Relaxed structures: P-3m1 HfS2(0001) on C2/m In2Si2O7(010)

8 cells of HfS2(0001) on 3 of In2Si2O7(010), with [11-20] along [101]; the film is strained by +3.9% and −3.6% in the plane and +0.4% along its normal. The learned potential PET-MAD placed the film on the substrate, for up to three pairs of terminations. DFT then relaxed up to 6 Å on each side of the interface, with the rest of the substrate held and the rest of the film rigid, and the same atoms of each slab alone.

The strained slab of P-3m1 HfS2(0001) alone (32 Hf and 64 S atoms), relaxed in r2SCAN+rVV10:
96
Lattice="3.2356 6.4791 0 -10.8768 6.4791 0 0 0 33.6" pbc="T T F"
S -1.964 3.177 6.533
S 1.564 3.175 6.536
S -7.402 6.415 6.534
S -3.874 6.414 6.536
S -0.348 6.413 6.533
S 3.182 6.413 6.533
S -5.784 9.656 6.534
S -2.255 9.655 6.535
Hf -3.756 4.285 7.973
Hf -0.227 4.282 7.969
Hf -9.193 7.523 7.967
Hf -5.664 7.526 7.967
Hf -2.135 7.524 7.968
Hf 1.392 7.524 7.964
Hf -7.576 10.762 7.971
Hf -4.046 10.764 7.969
S -0.107 2.153 9.399
S -5.546 5.393 9.401
S -2.017 5.393 9.401
S 1.51 5.393 9.399
S -7.457 8.631 9.401
S -3.927 8.633 9.399
S -0.398 8.631 9.399
S -5.838 11.871 9.4
S -5.385 3.288 12.405
S -1.856 3.288 12.405
S -10.823 6.527 12.405
S -7.295 6.527 12.405
S -3.767 6.527 12.405
S -0.239 6.528 12.405
S -9.205 9.767 12.405
S -5.677 9.767 12.405
Hf -1.737 1.155 13.84
Hf -7.176 4.395 13.84
Hf -3.647 4.395 13.84
Hf -0.119 4.395 13.84
Hf -9.086 7.634 13.84
Hf -5.558 7.634 13.84
Hf -2.03 7.634 13.84
Hf -7.468 10.874 13.84
S -3.529 2.261 15.275
S 0 2.261 15.275
S -8.967 5.5 15.275
S -5.439 5.5 15.275
S -1.911 5.5 15.275
S 1.617 5.5 15.275
S -7.349 8.74 15.275
S -3.821 8.74 15.275
S -5.385 3.288 18.313
S -1.856 3.288 18.313
S -10.823 6.527 18.313
S -7.295 6.527 18.313
S -3.767 6.527 18.313
S -0.239 6.528 18.313
S -9.205 9.767 18.313
S -5.677 9.767 18.313
Hf -1.737 1.155 19.748
Hf -7.176 4.395 19.748
Hf -3.647 4.395 19.748
Hf -0.119 4.395 19.748
Hf -9.086 7.634 19.748
Hf -5.558 7.634 19.748
Hf -2.03 7.634 19.748
Hf -7.468 10.874 19.748
S -3.529 2.261 21.183
S 0 2.261 21.183
S -8.967 5.5 21.183
S -5.439 5.5 21.183
S -1.911 5.5 21.183
S 1.617 5.5 21.183
S -7.349 8.74 21.183
S -3.821 8.74 21.183
S -5.309 3.365 24.201
S -1.781 3.365 24.201
S -10.747 6.604 24.201
S -7.219 6.604 24.201
S -3.691 6.604 24.201
S -0.163 6.604 24.201
S -9.129 9.844 24.201
S -5.601 9.844 24.201
Hf -1.661 1.228 25.634
Hf -7.1 4.468 25.634
Hf -3.571 4.468 25.634
Hf -0.043 4.468 25.634
Hf -9.01 7.707 25.634
Hf -5.482 7.707 25.634
Hf -1.954 7.707 25.634
Hf -7.392 10.947 25.634
S -3.448 2.343 27.067
S 0.08 2.343 27.067
S -8.886 5.583 27.067
S -5.358 5.583 27.067
S -1.83 5.583 27.067
S 1.698 5.583 27.067
S -7.268 8.822 27.067
S -3.74 8.822 27.067
